Relaxed structures: Fm-3m CoSi2(110) on Pmc21 AlGaN2(100) [wurtzite (11-20)]

3 cells of CoSi2(110) on 2 of AlGaN2(100), with [001] along [001]; the film is strained by −3.5% and −4.2% in the plane and +2.9% along its normal. The learned potential PET-MAD placed the film on the substrate, for up to three pairs of terminations. DFT then relaxed up to 6 Å on each side of the interface, with the rest of the substrate held and the rest of the film rigid, and the same atoms of each slab alone.

The interface (24 Al, 21 Co, 24 Ga, 48 N and 42 Si atoms), relaxed in r2SCAN+rVV10:
159
Lattice="5.0877 0 0 0 10.8702 0 0 0 44.8" pbc="T T F"
N 3.234 1.844 6.984
N 0.689 3.591 6.985
N 3.234 7.279 6.984
N 0.689 9.027 6.985
Al 4.994 1.993 7.196
Al 2.449 3.441 7.2
Al 4.994 7.428 7.196
Al 2.449 8.876 7.2
Ga 2.554 0.9 8.501
Ga 0.01 4.534 8.502
Ga 2.554 6.335 8.501
Ga 0.01 9.969 8.502
N 0.597 0.937 8.553
N 3.14 4.497 8.554
N 0.597 6.372 8.553
N 3.14 9.932 8.554
Al 0.003 1.819 10.143
N 3.195 1.842 10.119
N 0.65 3.593 10.118
Al 2.546 3.615 10.144
Al 0.003 7.254 10.143
N 3.195 7.277 10.119
N 0.65 9.028 10.118
Al 2.546 9.05 10.144
N 0.588 0.94 11.696
Ga 2.547 0.913 11.693
Ga 0.003 4.521 11.693
N 3.132 4.494 11.697
Ga 2.547 6.348 11.693
N 0.588 6.375 11.696
N 3.132 9.929 11.697
Ga 0.003 9.956 11.693
Al 0 1.816 13.261
N 3.199 1.854 13.261
N 0.655 3.581 13.261
Al 2.544 3.619 13.261
Al 0 7.251 13.261
N 3.199 7.289 13.261
N 0.655 9.017 13.261
Al 2.544 9.054 13.261
N 0.58 0.944 14.832
Ga 2.542 0.915 14.832
N 3.124 4.491 14.832
Ga 5.086 4.52 14.832
N 0.58 6.379 14.832
Ga 2.542 6.35 14.832
N 3.124 9.926 14.832
Ga 5.086 9.955 14.832
Al 0 1.816 16.403
N 3.199 1.854 16.403
N 0.655 3.581 16.403
Al 2.544 3.619 16.403
Al 0 7.251 16.403
N 3.199 7.289 16.403
N 0.655 9.017 16.403
Al 2.544 9.054 16.403
N 0.58 0.944 17.974
Ga 2.542 0.915 17.974
N 3.124 4.491 17.974
Ga 5.086 4.52 17.974
N 0.58 6.379 17.974
Ga 2.542 6.35 17.974
N 3.124 9.926 17.974
Ga 5.086 9.955 17.974
N 3.193 1.848 19.542
N 0.65 3.576 19.538
Al 2.539 3.615 19.531
Al 0 7.251 19.547
N 3.197 7.291 19.541
N 0.652 9.019 19.541
Al 2.543 9.058 19.55
Al 5.084 1.808 19.554
N 0.58 0.938 21.133
Ga 2.536 0.907 21.114
N 3.12 4.52 21.083
Ga 5.073 4.508 21.099
N 0.583 6.357 21.117
Ga 2.54 6.37 21.114
N 3.126 9.928 21.123
Ga 5.079 9.957 21.109
N 3.206 1.906 22.622
Al 2.519 3.635 22.612
N 0.667 8.964 22.625
Al 5.08 1.785 22.733
N 0.638 3.566 22.667
Al 0.009 7.227 22.683
N 3.218 7.31 22.681
Al 2.54 9.089 22.721
N 0.627 0.825 24.241
N 3.074 4.498 24.19
Ga 0.026 9.705 24.246
N 3.073 10.089 24.206
Ga 2.564 1.171 24.27
Ga 0.024 4.497 24.251
N 0.629 6.369 24.269
Ga 2.6 6.424 24.283
Si 2.54 3.549 25.669
Si 0.286 0.551 25.989
Si 0.372 6.98 25.985
Si 3.149 10.327 25.988
Co 3.569 1.761 26.447
Si 0.136 3.476 26.411
Si 3.149 7.434 26.382
Co 3.922 5.283 26.474
Co 4.898 9.078 26.494
Co 1.711 0.029 27.639
Co 1.802 3.613 27.925
Co 1.612 7.367 28.005
Si 0.343 5.434 28.148
Si 0.29 1.795 28.183
Si 3.131 9.131 28.199
Si 2.897 5.557 28.358
Si 2.889 1.76 28.486
Si 0.502 9.201 28.521
Si 0.476 3.684 30.139
Co 4.238 5.494 30.127
Si 2.924 0.031 30.21
Si 0.458 0.076 30.241
Co 4.265 1.855 30.157
Si 2.925 3.681 30.15
Si 0.459 7.292 30.157
Si 2.911 7.33 30.155
Co 4.224 9.138 30.194
Co 1.697 0.057 32.102
Si 0.389 1.869 32.102
Si 3.004 1.869 32.103
Co 1.697 3.681 32.102
Si 0.389 5.492 32.102
Si 3.004 5.492 32.103
Co 1.697 7.304 32.102
Si 0.389 9.115 32.102
Si 3.004 9.115 32.103
Si 0.453 0.055 33.992
Si 2.939 0.055 33.995
Si 0.453 3.679 33.992
Si 2.939 3.678 33.995
Si 0.453 7.302 33.992
Si 2.939 7.302 33.995
Co 4.24 1.866 34.055
Co 4.24 5.489 34.055
Co 4.24 9.113 34.055
Co 1.691 0.058 35.871
Co 1.691 3.681 35.871
Co 1.691 7.305 35.871
Si 0.38 1.87 35.99
Si 3.005 1.87 35.986
Si 0.38 5.494 35.99
Si 3.005 5.494 35.986
Si 0.38 9.117 35.99
Si 3.005 9.117 35.986
Si 0.482 0.06 37.843
Si 2.896 0.058 37.849
Si 0.482 3.683 37.843
Si 2.896 3.682 37.849
Si 0.482 7.307 37.843
Si 2.896 7.305 37.849
Co 4.232 1.871 37.885
Co 4.232 5.494 37.885
Co 4.232 9.117 37.885

The strained slab of Fm-3m CoSi2(110) alone (21 Co and 42 Si atoms), relaxed in r2SCAN+rVV10:
63
Lattice="5.0877 0 0 0 10.8702 0 0 0 25.6" pbc="T T F"
Si 0.456 0.042 7.023
Si 2.851 0.043 7.023
Co 4.197 1.854 6.954
Si 0.456 3.666 7.023
Si 2.851 3.666 7.023
Co 4.197 5.478 6.954
Si 0.456 7.289 7.023
Si 2.851 7.289 7.023
Co 4.197 9.101 6.954
Si 0.335 1.854 8.885
Si 2.973 1.854 8.886
Si 0.335 5.478 8.885
Si 2.973 5.478 8.886
Si 0.335 9.101 8.885
Si 2.973 9.101 8.886
Co 1.654 0.043 8.992
Co 1.654 3.666 8.992
Co 1.654 7.289 8.992
Co 4.199 1.854 10.841
Co 4.199 5.477 10.841
Co 4.199 9.101 10.841
Si 0.424 0.042 10.886
Si 2.886 0.042 10.884
Si 0.424 3.666 10.886
Si 2.886 3.666 10.884
Si 0.424 7.289 10.886
Si 2.886 7.289 10.884
Co 1.656 0.042 12.798
Si 0.348 1.853 12.798
Si 2.963 1.853 12.799
Co 1.656 3.665 12.798
Si 0.348 5.477 12.798
Si 2.963 5.477 12.799
Co 1.656 7.289 12.798
Si 0.348 9.1 12.798
Si 2.963 9.1 12.799
Si 0.412 0.04 14.688
Si 2.898 0.04 14.691
Si 0.412 3.663 14.688
Si 2.898 3.663 14.691
Si 0.412 7.287 14.688
Si 2.898 7.287 14.691
Co 4.199 1.85 14.751
Co 4.199 5.474 14.751
Co 4.199 9.097 14.751
Co 1.649 0.043 16.567
Co 1.649 3.666 16.567
Co 1.649 7.29 16.567
Si 0.339 1.855 16.686
Si 2.964 1.855 16.682
Si 0.339 5.479 16.686
Si 2.964 5.478 16.682
Si 0.339 9.102 16.686
Si 2.964 9.102 16.682
Si 0.441 0.044 18.539
Si 2.855 0.043 18.545
Si 0.441 3.668 18.539
Si 2.855 3.667 18.545
Si 0.441 7.291 18.539
Si 2.855 7.29 18.545
Co 4.191 1.855 18.58
Co 4.191 5.479 18.58
Co 4.191 9.102 18.58

The interface (24 Al, 21 Co, 24 Ga, 48 N and 42 Si atoms), relaxed in r2SCAN+rVV10:
159
Lattice="5.0877 0 0 0 10.8702 0 0 0 44.8" pbc="T T F"
N 0.616 0.947 7.072
N 3.158 4.485 7.072
N 0.616 6.382 7.072
N 3.158 9.92 7.072
Ga 2.424 0.736 7.251
Ga 4.968 4.695 7.251
Ga 2.424 6.171 7.251
Ga 4.968 10.13 7.251
Al 0.004 1.836 8.579
N 3.204 1.845 8.604
N 0.656 3.588 8.605
Al 2.545 3.597 8.578
Al 0.004 7.271 8.579
N 3.204 7.28 8.604
N 0.656 9.024 8.605
Al 2.545 9.032 8.578
Ga 2.541 0.906 10.204
N 0.579 0.953 10.181
N 3.122 4.481 10.18
Ga 5.083 4.528 10.205
Ga 2.541 6.341 10.204
N 0.579 6.388 10.181
N 3.122 9.916 10.18
Ga 5.083 9.963 10.205
Al 5.086 1.818 11.756
N 3.194 1.85 11.754
N 0.649 3.585 11.755
Al 2.541 3.617 11.755
N 3.194 7.285 11.754
Al 5.086 7.253 11.756
N 0.649 9.02 11.755
Al 2.541 9.052 11.755
N 0.58 0.944 13.324
Ga 2.542 0.915 13.324
N 3.124 4.491 13.324
Ga 5.086 4.52 13.324
N 0.58 6.379 13.324
Ga 2.542 6.35 13.324
N 3.124 9.926 13.324
Ga 5.086 9.955 13.324
Al 0 1.816 14.894
N 3.199 1.854 14.894
N 0.655 3.581 14.894
Al 2.544 3.619 14.894
Al 0 7.251 14.894
N 3.199 7.289 14.894
N 0.655 9.017 14.894
Al 2.544 9.054 14.894
N 0.58 0.944 16.465
Ga 2.542 0.915 16.465
N 3.124 4.491 16.465
Ga 5.086 4.52 16.465
N 0.58 6.379 16.465
Ga 2.542 6.35 16.465
N 3.124 9.926 16.465
Ga 5.086 9.955 16.465
Al 0 1.816 18.036
N 3.199 1.854 18.036
N 0.655 3.581 18.036
Al 2.544 3.619 18.036
Al 0 7.251 18.036
N 3.199 7.289 18.036
N 0.655 9.017 18.036
Al 2.544 9.054 18.036
N 0.585 0.946 19.602
Ga 2.545 0.926 19.621
Ga 0.003 4.512 19.614
N 3.132 4.493 19.6
Ga 2.548 6.347 19.607
N 0.59 6.366 19.596
N 3.131 9.939 19.597
Ga 0 9.962 19.592
N 0.662 8.997 21.145
Al 0.004 1.822 21.174
N 3.2 1.851 21.208
N 0.658 3.588 21.195
Al 2.547 3.62 21.168
Al 0.013 7.234 21.16
N 3.212 7.302 21.175
Al 2.547 9.064 21.156
N 0.605 0.885 22.686
N 3.149 4.549 22.688
N 0.621 6.363 22.727
Ga 2.568 6.371 22.746
N 3.126 9.938 22.728
Ga 5.074 9.94 22.677
Ga 2.55 0.938 22.822
Ga 0.002 4.499 22.801
Al 0.037 1.63 24.296
N 3.275 1.982 24.319
N 0.655 3.432 24.269
Al 2.555 3.791 24.266
Al 0.054 7.225 24.288
N 3.266 7.295 24.331
N 0.629 9.031 24.287
Al 2.565 9.052 24.289
Si 0.029 10.072 25.709
Si 2.99 6.615 26.035
Si 2.914 2.194 26.096
Si 0.711 3.248 26.091
Si 0.659 6.178 26.408
Co 1.114 0.946 26.497
Co 2.441 4.527 26.546
Co 1.447 8.331 26.523
Si 2.779 10.113 26.462
Co 4.355 2.688 27.73
Co 4.439 9.973 27.998
Co 4.229 6.226 28.078
Si 2.934 0.911 28.247
Si 2.966 8.156 28.2
Si 0.675 4.483 28.254
Si 0.435 8.03 28.415
Si 0.446 0.949 28.544
Si 3.13 4.389 28.577
Co 1.815 0.862 30.217
Si 0.454 6.261 30.211
Si 3.091 6.297 30.219
Co 1.783 8.094 30.185
Si 0.475 9.906 30.211
Si 3.114 9.901 30.192
Si 3.094 2.644 30.294
Si 0.469 2.688 30.257
Co 1.769 4.452 30.253
Si 0.553 0.849 32.159
Si 3.026 0.849 32.159
Co 4.334 2.661 32.159
Si 0.553 4.472 32.159
Si 3.026 4.472 32.159
Co 4.334 6.284 32.159
Si 0.553 8.095 32.159
Si 3.026 8.095 32.159
Co 4.334 9.908 32.159
Si 3.09 2.659 34.049
Si 3.09 6.282 34.049
Si 3.09 9.905 34.049
Co 1.789 0.846 34.111
Si 0.488 2.659 34.052
Co 1.789 4.469 34.111
Si 0.488 6.282 34.052
Co 1.789 8.093 34.111
Si 0.488 9.905 34.052
Co 4.327 2.662 35.928
Co 4.327 6.285 35.928
Co 4.327 9.908 35.928
Si 0.554 0.851 36.043
Si 3.016 0.851 36.047
Si 0.554 4.474 36.043
Si 3.016 4.474 36.047
Si 0.554 8.097 36.043
Si 3.016 8.097 36.047
Co 1.781 0.851 37.941
Si 0.445 2.662 37.905
Si 3.119 2.663 37.899
Co 1.781 4.474 37.941
Si 0.445 6.285 37.905
Si 3.119 6.287 37.899
Co 1.781 8.098 37.941
Si 0.445 9.909 37.905
Si 3.119 9.91 37.899
